Relaxed surfaces of Ga4Zn2Al3Ni9 (P31m)

Miller indices refer to the conventional cell with roughly a = 7.0 Å, c = 5.0 Å. A slab's termination, or an adsorbate's site, needn't be the most stable one. Unless it was free, the lattice is the bulk crystal's, which may come from another functional.

A (11-22) slab with CH3 added as an adsorbate (Al15CGa20H3Ni45Zn10), relaxed in r2SCAN with the first 54 atoms held:
94
Lattice="8.5996 0 0 0 12.1604 0 0 0 22.1503" pbc="T T F"
Ga 2.858 2.057 5.623
Ga 2.858 10.104 5.623
Zn 0.004 2.021 5.694
Al 5.741 2.031 5.678
Ga 2.902 6.08 5.67
Al 5.736 6.08 5.686
Ga 8.577 6.08 5.656
Zn 0.004 10.14 5.694
Al 5.741 10.129 5.678
Ni 1.538 0 5.891
Ni 4.289 0 5.907
Ni 7.09 0 5.901
Ni 1.465 4.097 5.862
Ni 4.303 4.055 5.879
Ni 7.143 4.073 5.891
Ni 1.465 8.064 5.862
Ni 4.303 8.106 5.879
Ni 7.143 8.088 5.891
Al 0.015 0 7.747
Ga 2.853 0 7.847
Ga 5.741 0 7.849
Ni 1.43 2.022 7.838
Ni 4.291 2.003 7.793
Ni 7.184 2.031 7.811
Ga 5.716 4.025 7.806
Al 0.026 4.06 7.767
Zn 2.863 4.055 7.835
Ni 1.419 6.08 7.826
Ni 4.341 6.08 7.825
Al 0.026 8.1 7.767
Zn 2.863 8.105 7.835
Ga 5.716 8.136 7.806
Ni 1.43 10.138 7.838
Ni 7.184 10.129 7.811
Ni 4.291 10.157 7.793
Ni 7.153 6.08 7.864
Ni 1.422 0 9.847
Ni 4.271 0 9.831
Ni 7.217 0 9.829
Al 2.89 2.041 9.813
Zn 5.726 2.027 9.842
Ga 8.583 2.053 9.829
Ni 1.435 4.053 9.829
Ni 7.168 4.088 9.794
Al 2.869 6.08 9.799
Ni 1.435 8.107 9.829
Ni 7.168 8.072 9.794
Al 2.89 10.119 9.813
Zn 5.726 10.134 9.842
Ga 8.583 10.107 9.829
Ni 4.3 4.074 9.852
Ga 0.021 6.08 9.855
Ga 5.716 6.08 9.856
Ni 4.3 8.086 9.852
Ni 1.438 1.976 11.83
Ni 4.29 2.005 11.845
Ga 2.869 4.028 11.848
Al 5.743 4.018 11.84
Ni 1.483 6.069 11.823
Ni 4.296 6.068 11.823
Ni 7.126 6.071 11.831
Ga 2.873 8.108 11.842
Al 5.74 8.12 11.838
Zn 8.582 8.081 11.847
Ni 1.427 10.138 11.827
Ni 4.293 10.135 11.828
Al 5.758 12.149 11.846
Ni 7.171 1.989 11.859
Zn 8.584 4.054 11.853
Ni 7.182 10.138 11.869
Ga 2.864 12.146 11.949
Ga 8.578 12.144 11.861
Ni 1.473 4.108 13.767
Ni 4.319 4.082 13.77
Ni 7.108 4.081 13.784
Ni 1.462 8.06 13.751
Ni 4.318 8.057 13.768
Ni 7.122 8.091 13.776
Ni 4.419 12.148 13.78
Ni 1.276 0.029 13.854
Ni 7.201 0.026 13.857
Al 0.011 2.163 13.873
Al 8.595 6.08 13.897
Al 0.02 10.034 13.923
Zn 2.871 10.122 13.947
Zn 2.858 2.02 13.986
Ga 5.72 2.044 14.001
Ga 5.737 6.081 14.013
Ga 5.711 10.1 13.969
Ga 2.87 6.08 14.09
C 0.041 11.522 15.505
H 0.925 12.068 15.88
H 7.754 12.061 15.879
H 0.049 10.571 16.061

A (11-22) slab with CH3 added as an adsorbate (Al15CGa20H3Ni45Zn10), relaxed in r2SCAN with the first 54 atoms held:
94
Lattice="8.5996 0 0 0 12.1604 0 0 0 22.1503" pbc="T T F"
Zn 2.853 2.022 5.644
Ga 5.728 2.038 5.637
Ga 2.859 6.08 5.571
Ga 5.752 6.08 5.636
Zn 2.853 10.138 5.644
Ga 5.728 10.122 5.637
Al 0.015 2.051 5.698
Al 8.594 6.08 5.741
Al 0.015 10.109 5.698
Ni 1.378 0 5.9
Ni 4.392 0 5.889
Ni 7.141 0 5.871
Ni 1.441 4.084 5.878
Ni 4.33 4.085 5.878
Ni 7.135 4.055 5.86
Ni 1.441 8.077 5.878
Ni 4.33 8.076 5.878
Ni 7.135 8.105 5.86
Ga 2.887 0 7.765
Al 5.74 0 7.836
Ga 8.577 0 7.785
Ni 1.442 2.015 7.839
Ni 4.29 2.032 7.797
Ni 7.171 2.014 7.8
Al 5.75 4.036 7.804
Ga 2.864 4.051 7.792
Zn 8.583 4.056 7.794
Ni 1.47 6.08 7.829
Ni 4.3 6.08 7.819
Ni 7.138 6.08 7.821
Ga 2.864 8.11 7.792
Al 5.75 8.124 7.804
Zn 8.583 8.105 7.794
Ni 1.442 10.146 7.839
Ni 4.29 10.128 7.797
Ni 7.171 10.146 7.8
Ni 1.422 0 9.804
Ni 4.271 0 9.819
Ni 7.217 0 9.821
Al 2.89 2.041 9.837
Zn 5.726 2.027 9.809
Ga 8.583 2.053 9.822
Ni 1.435 4.053 9.821
Ni 4.3 4.074 9.799
Ga 0.021 6.08 9.795
Ga 5.716 6.08 9.794
Ni 1.435 8.107 9.821
Ni 4.3 8.086 9.799
Al 2.89 10.119 9.837
Zn 5.726 10.134 9.809
Ga 8.583 10.107 9.822
Ni 7.168 4.088 9.856
Al 2.869 6.08 9.852
Ni 7.168 8.072 9.856
Ni 1.43 1.988 11.804
Zn 2.857 4.027 11.81
Ga 5.716 4.018 11.837
Ni 1.423 6.062 11.819
Ni 4.325 6.064 11.826
Ni 7.165 6.063 11.785
Zn 2.853 8.099 11.808
Ga 5.715 8.103 11.83
Ni 1.432 10.142 11.788
Ga 2.877 12.143 11.837
Ga 5.744 12.137 11.798
Ni 4.292 1.968 11.872
Ni 7.181 1.99 11.859
Al 0.033 4.033 11.873
Al 0.037 8.092 11.867
Ni 4.303 10.142 11.878
Ni 7.17 10.115 11.855
Al 8.595 12.142 11.96
Ni 7.169 4.087 13.75
Ni 7.16 8.061 13.734
Ni 4.347 0.019 13.827
Ni 6.998 0.021 13.841
Ni 1.459 4.087 13.787
Ni 4.279 4.07 13.763
Ni 1.453 8.031 13.785
Ni 4.292 8.084 13.754
Ni 1.569 12.138 13.776
Zn 0.013 2.011 13.941
Al 5.739 2.13 13.896
Al 5.746 10.046 13.935
Zn 0.023 10.114 13.907
Ga 2.847 2.056 14.017
Ga 2.891 6.072 13.981
Al 5.736 6.071 13.953
Ga 8.583 6.069 13.998
Ga 2.835 10.067 13.982
C 5.762 11.512 15.515
H 4.876 12.047 15.889
H 6.649 12.057 15.885
H 5.769 10.558 16.069
